Relaxed structures: I41md NbAs(001) on P4/ncc Sr3SiO5(100)

6 cells of NbAs(001) on 1 of Sr3SiO5(100), with [010] along [010]; the film is strained by +4.1% and −0.1% in the plane and −1.7% along its normal. The learned potential PET-MAD placed the film on the substrate, for up to three pairs of terminations. DFT then relaxed up to 6 Å on each side of the interface, with the rest of the substrate held and the rest of the film rigid, and the same atoms of each slab alone.

The interface (24 As, 24 Nb, 60 O, 12 Si and 36 Sr atoms), relaxed in r2SCAN+rVV10:
156
Lattice="6.9025 0 0 0 10.7872 0 0 0 46.08" pbc="T T F"
Sr 1.379 2.728 7.016
Sr 2.301 7.944 7.778
O 2.42 0.86 7.891
O 4.374 6.329 7.995
O 2.122 4.748 8.054
O 4.688 10.012 8.116
Si 3.477 0.022 8.83
O 0.049 2.483 8.765
O 0.256 7.854 8.84
Si 3.386 5.408 8.89
Sr 6.663 5.446 9.026
Sr 0.043 10.716 8.983
O 2.541 9.627 9.524
O 4.21 4.302 9.733
O 2.734 6.494 9.945
O 4.049 0.985 10.017
Sr 4.805 8.144 9.975
Sr 2.24 2.716 10.184
Sr 5.567 2.67 10.9
Sr 1.348 8.122 11.079
O 0.727 4.368 11.214
O 6.169 9.777 11.22
O 1.052 0.953 11.489
O 5.871 6.356 11.467
Sr 3.483 5.466 12.238
Sr 3.472 0.047 12.299
O 3.437 2.964 12.344
Si 0.015 5.379 12.275
O 3.49 8.368 12.315
Si 6.893 10.784 12.281
O 5.826 0.995 12.998
O 1.076 6.388 12.998
O 6.178 4.399 13.35
O 0.725 9.792 13.35
Sr 1.28 2.697 13.553
Sr 5.623 8.09 13.553
Sr 4.731 2.697 14.445
Sr 2.172 8.09 14.445
O 2.726 0.995 14.649
O 4.176 6.388 14.649
O 2.375 4.399 15
O 4.527 9.792 15
Si 3.451 0 15.725
O 0 2.415 15.725
Sr 0 5.318 15.725
Si 3.451 5.394 15.725
O 0 7.809 15.725
Sr 0 10.712 15.725
O 4.527 4.399 16.45
O 2.375 9.792 16.45
O 4.176 0.995 16.801
O 2.726 6.388 16.801
Sr 2.172 2.697 17.005
Sr 4.731 8.09 17.005
Sr 5.623 2.697 17.897
Sr 1.28 8.09 17.897
O 0.725 4.399 18.1
O 6.178 9.792 18.1
O 1.076 0.995 18.451
O 5.826 6.388 18.451
Si 0 0 19.176
Sr 3.451 0.075 19.176
O 3.451 2.979 19.176
Si 0 5.394 19.176
Sr 3.451 5.469 19.176
O 3.451 8.372 19.176
O 5.826 0.995 19.901
O 1.076 6.388 19.901
O 6.178 4.399 20.252
O 0.725 9.792 20.252
Sr 1.28 2.697 20.456
Sr 5.623 8.09 20.456
Sr 4.731 2.697 21.348
Sr 2.172 8.09 21.348
O 2.726 0.995 21.551
O 4.176 6.388 21.551
O 2.375 4.399 21.903
O 4.527 9.792 21.903
Sr 0.023 5.334 22.517
Si 3.474 5.354 22.621
O 0.042 7.803 22.597
Si 3.448 10.786 22.608
O 0.072 2.511 22.676
Sr 0.043 10.742 22.687
O 4.655 4.417 23.212
O 2.397 9.772 23.353
O 4.146 1.015 23.683
O 2.686 6.231 23.765
Sr 4.799 7.95 23.849
Sr 2.168 2.726 24.153
Sr 5.616 2.711 24.737
Sr 1.287 8.059 24.795
O 6.212 9.649 25.069
O 1.036 0.848 25.232
O 6.267 6.46 25.323
Sr 3.376 10.678 25.813
O 3.527 8.239 25.924
O 3.616 3.398 25.952
Si 6.836 0.024 26.088
O 6.862 4.015 26.361
Sr 3.017 5.643 26.351
O 5.591 0.932 26.569
Si 6.491 5.537 26.65
Sr 5.577 8.267 27.165
O 0.576 9.883 27.312
O 0.793 6.317 27.489
O 5.113 5.74 27.595
Sr 4.977 2.95 27.914
As 2.76 0.987 28.513
Nb 1.072 10.069 29.413
Nb 0.985 6.294 29.576
Nb 4.537 6.31 29.668
Nb 4.28 9.949 29.687
Nb 1.299 2.533 29.98
As 6.259 0.941 30.334
As 6.228 8.192 30.329
As 6.267 4.517 30.442
As 2.8 4.6 30.395
As 2.652 8.104 30.37
Nb 3.721 1.252 30.905
Nb 6.101 6.395 32.324
Nb 6.118 2.702 32.388
Nb 2.657 6.371 32.375
Nb 2.64 9.925 32.405
Nb 6.104 9.97 32.356
Nb 2.54 2.874 32.569
As 0.899 8.15 33.342
As 4.374 8.167 33.342
As 0.921 0.941 33.358
As 4.342 0.947 33.429
As 4.398 4.598 33.35
As 0.872 4.662 33.372
Nb 2.635 0.993 35.342
Nb 6.086 0.993 35.342
Nb 2.635 4.589 35.342
Nb 6.086 4.589 35.342
Nb 2.635 8.184 35.342
Nb 6.086 8.184 35.342
As 0.909 2.789 36.272
As 4.361 2.789 36.272
As 0.909 6.385 36.272
As 4.361 6.385 36.272
As 0.909 9.98 36.272
As 4.361 9.98 36.272
Nb 0.908 0.991 38.24
Nb 4.359 0.991 38.24
Nb 0.908 4.587 38.24
Nb 4.359 4.587 38.24
Nb 0.908 8.183 38.24
Nb 4.359 8.183 38.24
As 2.631 2.787 39.156
As 6.082 2.787 39.156
As 2.631 6.383 39.156
As 6.082 6.383 39.156
As 2.631 9.979 39.156
As 6.082 9.979 39.156

The strained slab of I41md NbAs(001) alone (24 As and 24 Nb atoms), relaxed in r2SCAN+rVV10:
48
Lattice="6.9025 0 0 0 10.7872 0 0 0 24" pbc="T T F"
As 2.799 0.894 6.552
Nb 4.369 9.933 7.717
Nb 1.006 6.258 8.033
Nb 4.608 6.321 8.028
Nb 1.347 2.503 8.053
Nb 1.358 10.148 8.104
As 6.287 0.931 8.532
As 6.231 4.408 8.546
As 2.792 8.074 8.55
As 6.303 8.257 8.454
As 2.881 4.505 8.591
Nb 3.731 1.249 9
Nb 2.631 6.321 10.54
Nb 6.097 6.351 10.485
Nb 6.09 2.674 10.566
Nb 2.617 9.922 10.608
Nb 6.061 10.005 10.575
Nb 2.543 2.831 10.728
As 4.389 4.564 11.537
As 4.372 8.14 11.525
As 0.88 8.152 11.53
As 0.898 0.939 11.568
As 4.316 0.958 11.594
As 0.856 4.597 11.554
Nb 2.618 0.972 13.533
Nb 6.069 0.972 13.533
Nb 2.618 4.568 13.533
Nb 6.069 4.568 13.533
Nb 2.618 8.164 13.533
Nb 6.069 8.164 13.533
As 0.892 2.768 14.462
As 4.343 2.768 14.462
As 0.892 6.364 14.462
As 4.343 6.364 14.462
As 0.892 9.96 14.462
As 4.343 9.96 14.462
Nb 0.891 0.971 16.431
Nb 4.342 0.971 16.431
Nb 0.891 4.566 16.431
Nb 4.342 4.566 16.431
Nb 0.891 8.162 16.431
Nb 4.342 8.162 16.431
As 2.614 2.766 17.347
As 6.065 2.766 17.347
As 2.614 6.362 17.347
As 6.065 6.362 17.347
As 2.614 9.958 17.347
As 6.065 9.958 17.347

The interface (24 As, 24 Nb, 60 O, 12 Si and 36 Sr atoms), relaxed in r2SCAN+rVV10:
156
Lattice="6.9025 0 0 0 10.7872 0 0 0 46.08" pbc="T T F"
Sr 1.399 2.707 6.782
Sr 5.506 8.101 6.786
O 2.458 0.873 7.679
O 4.458 6.255 7.681
O 2.205 4.609 7.862
O 4.707 10.009 7.863
Si 3.485 0.018 8.625
O 0.094 2.494 8.559
Si 3.422 5.409 8.626
O 6.808 7.885 8.562
Sr 6.742 5.369 8.872
Sr 0.162 10.765 8.871
O 4.326 4.336 9.471
O 2.573 9.728 9.458
O 2.759 6.401 9.745
O 4.144 1.005 9.752
Sr 2.308 2.75 9.933
Sr 4.598 8.144 9.934
Sr 5.596 2.673 10.695
Sr 1.31 8.068 10.693
O 0.75 4.361 11.023
O 6.154 9.755 11.022
O 1.023 0.96 11.254
O 5.879 6.353 11.255
Sr 3.433 0.053 12.042
Sr 3.47 5.446 12.038
O 3.442 2.951 12.116
Si 0.019 5.38 12.071
O 3.46 8.347 12.115
Si 6.884 10.774 12.071
O 5.826 0.995 12.784
O 1.076 6.388 12.784
O 6.178 4.399 13.135
O 0.725 9.792 13.135
Sr 1.28 2.697 13.339
Sr 5.623 8.09 13.339
Sr 4.731 2.697 14.231
Sr 2.172 8.09 14.231
O 2.726 0.995 14.434
O 4.176 6.388 14.434
O 2.375 4.399 14.786
O 4.527 9.792 14.786
Si 3.451 0 15.51
O 0 2.415 15.51
Sr 0 5.318 15.51
Si 3.451 5.394 15.51
O 0 7.809 15.51
Sr 0 10.712 15.51
O 4.527 4.399 16.235
O 2.375 9.792 16.235
O 4.176 0.995 16.587
O 2.726 6.388 16.587
Sr 2.172 2.697 16.79
Sr 4.731 8.09 16.79
Sr 5.623 2.697 17.682
Sr 1.28 8.09 17.682
O 0.725 4.399 17.886
O 6.178 9.792 17.886
O 1.076 0.995 18.237
O 5.826 6.388 18.237
Si 0 0 18.962
Sr 3.451 0.075 18.962
O 3.451 2.979 18.962
Si 0 5.394 18.962
Sr 3.451 5.469 18.962
O 3.451 8.372 18.962
O 5.826 0.995 19.686
O 1.076 6.388 19.686
O 6.178 4.399 20.038
O 0.725 9.792 20.038
Sr 1.28 2.697 20.241
Sr 5.623 8.09 20.241
Sr 4.731 2.697 21.133
Sr 2.172 8.09 21.133
O 2.726 0.995 21.337
O 4.176 6.388 21.337
O 2.375 4.399 21.688
O 4.527 9.792 21.688
Sr 6.879 10.665 22.234
O 0.016 2.292 22.389
Si 3.446 5.404 22.407
Sr 6.806 5.429 22.398
O 6.856 7.993 22.384
Si 3.427 10.76 22.413
O 2.259 9.841 23.078
O 4.451 4.348 23.175
O 2.796 6.457 23.476
O 4.167 0.848 23.585
Sr 2.121 2.629 23.688
Sr 4.71 8.243 24.057
O 0.758 4.349 24.509
Sr 1.197 8.041 24.463
Sr 5.734 2.628 24.552
O 6.011 6.39 24.751
O 0.399 1.046 25.65
Sr 3.542 5.196 25.611
Si 0.055 5.353 25.603
O 3.66 2.708 25.946
O 3.154 8.711 25.863
Sr 3.162 0.324 26.052
O 6.7 9.265 26.136
O 1.255 6.187 26.298
O 5.962 4.458 26.505
Si 6.873 10.738 26.753
Sr 1.698 8.101 27.555
O 5.544 0.381 27.71
O 1.282 10.655 27.834
Sr 5.045 2.952 27.952
As 3.384 5.498 28.714
Nb 1.459 0.063 29.828
Nb 4.951 7.29 29.801
Nb 5.251 10.741 29.753
Nb 1.984 3.844 30.199
As 6.835 5.383 30.508
Nb 2.055 6.873 30.519
As 3.381 1.669 30.559
As 6.882 8.909 30.644
As 3.336 9.145 30.618
As 6.788 1.872 30.661
Nb 4.345 5.202 31.138
Nb 3.244 0.033 32.622
Nb 6.692 0.005 32.581
Nb 6.68 3.666 32.615
Nb 6.624 7.15 32.629
Nb 3.121 3.467 32.721
Nb 3.234 7.31 32.827
As 1.452 1.736 33.631
As 4.983 1.789 33.596
As 1.491 5.406 33.628
As 1.458 9.038 33.628
As 4.986 9.072 33.622
As 4.904 5.38 33.686
Nb 3.21 1.796 35.612
Nb 6.661 1.796 35.612
Nb 3.21 5.391 35.612
Nb 6.661 5.391 35.612
Nb 3.21 8.987 35.612
Nb 6.661 8.987 35.612
As 1.484 3.592 36.541
As 4.936 3.592 36.541
As 1.484 7.187 36.541
As 4.936 7.187 36.541
As 1.484 10.783 36.541
As 4.936 10.783 36.541
Nb 1.483 1.794 38.51
Nb 4.934 1.794 38.51
Nb 1.483 5.39 38.51
Nb 4.934 5.39 38.51
Nb 1.483 8.986 38.51
Nb 4.934 8.986 38.51
As 3.206 3.59 39.426
As 6.657 3.59 39.426
As 3.206 7.185 39.426
As 6.657 7.185 39.426
As 3.206 10.781 39.426
As 6.657 10.781 39.426

The interface (24 As, 24 Nb, 60 O, 12 Si and 36 Sr atoms), relaxed in r2SCAN+rVV10:
156
Lattice="6.9025 0 0 0 10.7872 0 0 0 44.8" pbc="T T F"
Sr 4.729 2.333 6.837
Sr 2.176 7.723 6.837
O 2.032 5.177 7.194
O 4.874 10.574 7.197
O 2.456 0.977 7.277
O 4.451 6.366 7.275
Si 3.523 0.036 8.073
O 6.629 2.451 8.086
Si 3.382 5.429 8.072
O 0.276 7.843 8.085
Sr 6.69 5.361 8.166
Sr 0.217 10.761 8.166
O 4.118 4.04 8.521
O 2.786 9.432 8.516
Sr 2.041 2.693 9.209
Sr 4.866 8.086 9.205
O 3.978 0.961 9.35
O 2.927 6.358 9.347
Sr 5.478 2.701 10.257
Sr 1.428 8.096 10.256
O 0.696 4.364 10.418
O 6.21 9.758 10.417
O 1.068 0.925 10.699
O 5.834 6.317 10.697
Si 0.01 5.377 11.491
Si 6.894 10.771 11.491
Sr 3.45 0.064 11.573
O 3.414 3.016 11.556
Sr 3.454 5.458 11.57
O 3.488 8.409 11.558
O 5.826 0.995 12.223
O 1.076 6.388 12.223
O 6.178 4.399 12.575
O 0.725 9.792 12.575
Sr 1.28 2.697 12.778
Sr 5.623 8.09 12.778
Sr 4.731 2.697 13.67
Sr 2.172 8.09 13.67
O 2.726 0.995 13.874
O 4.176 6.388 13.874
O 2.375 4.399 14.225
O 4.527 9.792 14.225
Si 3.451 0 14.95
O 0 2.415 14.95
Sr 0 5.318 14.95
Si 3.451 5.394 14.95
O 0 7.809 14.95
Sr 0 10.712 14.95
O 4.527 4.399 15.675
O 2.375 9.792 15.675
O 4.176 0.995 16.026
O 2.726 6.388 16.026
Sr 2.172 2.697 16.23
Sr 4.731 8.09 16.23
Sr 5.623 2.697 17.122
Sr 1.28 8.09 17.122
O 0.725 4.399 17.325
O 6.178 9.792 17.325
O 1.076 0.995 17.676
O 5.826 6.388 17.676
Si 0 0 18.401
Sr 3.451 0.075 18.401
O 3.451 2.979 18.401
Si 0 5.394 18.401
Sr 3.451 5.469 18.401
O 3.451 8.372 18.401
O 5.826 0.995 19.126
O 1.076 6.388 19.126
O 6.178 4.399 19.477
O 0.725 9.792 19.477
Sr 1.28 2.697 19.681
Sr 5.623 8.09 19.681
Sr 4.731 2.697 20.573
Sr 2.172 8.09 20.573
O 2.726 0.995 20.776
O 4.176 6.388 20.776
O 2.375 4.399 21.128
O 4.527 9.792 21.128
O 0.024 7.855 21.807
Sr 6.878 10.681 21.844
Si 3.431 10.769 21.841
O 6.86 2.363 21.865
Si 3.454 5.39 21.853
Sr 0.038 5.352 21.951
O 2.327 9.79 22.519
O 4.587 4.48 22.592
O 2.66 6.34 22.92
O 4.117 0.939 22.955
Sr 2.068 2.611 23.08
Sr 4.855 8.054 23.055
Sr 5.449 2.576 24.1
Sr 1.426 8.186 24.071
O 6.155 9.853 24.365
O 0.321 4.124 24.513
O 6.517 6.65 24.513
O 1.155 0.922 24.713
O 3.321 3.091 25.064
O 3.648 8.223 25.122
Sr 3.464 5.496 25.277
Sr 3.507 10.708 25.351
Si 6.884 5.391 25.475
Si 0.066 10.762 25.471
O 5.894 0.978 26.227
Sr 1.446 2.772 26.358
O 1.306 5.53 26.43
Sr 5.651 8.104 26.386
O 0.871 9.613 26.355
O 5.577 5.314 26.464
Nb 5.054 1.358 28.38
Nb 1.763 9.384 28.401
Nb 1.601 5.285 28.611
Nb 5.227 5.471 28.601
Nb 1.78 1.79 29.092
Nb 5.01 8.932 29.151
As 6.717 3.481 29.289
As 3.569 3.616 29.283
As 3.245 7.119 29.259
As 0.108 7.268 29.308
As 6.852 10.768 29.546
As 3.409 10.781 29.703
Nb 3.417 5.378 31.316
Nb 6.868 5.38 31.279
Nb 6.848 1.777 31.435
Nb 6.897 8.992 31.444
Nb 3.406 1.833 31.491
Nb 3.428 8.944 31.506
As 1.675 3.626 32.333
As 5.152 3.638 32.34
As 1.687 7.126 32.341
As 5.158 7.142 32.336
As 1.689 0.005 32.413
As 5.144 10.774 32.414
Nb 3.418 3.585 34.334
Nb 6.869 3.585 34.334
Nb 3.418 7.181 34.334
Nb 6.869 7.181 34.334
Nb 3.418 10.777 34.334
Nb 6.869 10.777 34.334
As 1.692 1.785 35.263
As 5.143 1.785 35.263
As 1.692 5.381 35.263
As 5.143 5.381 35.263
As 1.692 8.977 35.263
As 5.143 8.977 35.263
Nb 1.69 3.583 37.232
Nb 5.142 3.583 37.232
Nb 1.69 7.179 37.232
Nb 5.142 7.179 37.232
Nb 1.69 10.775 37.232
Nb 5.142 10.775 37.232
As 3.414 1.783 38.148
As 6.865 1.783 38.148
As 3.414 5.379 38.148
As 6.865 5.379 38.148
As 3.414 8.975 38.148
As 6.865 8.975 38.148
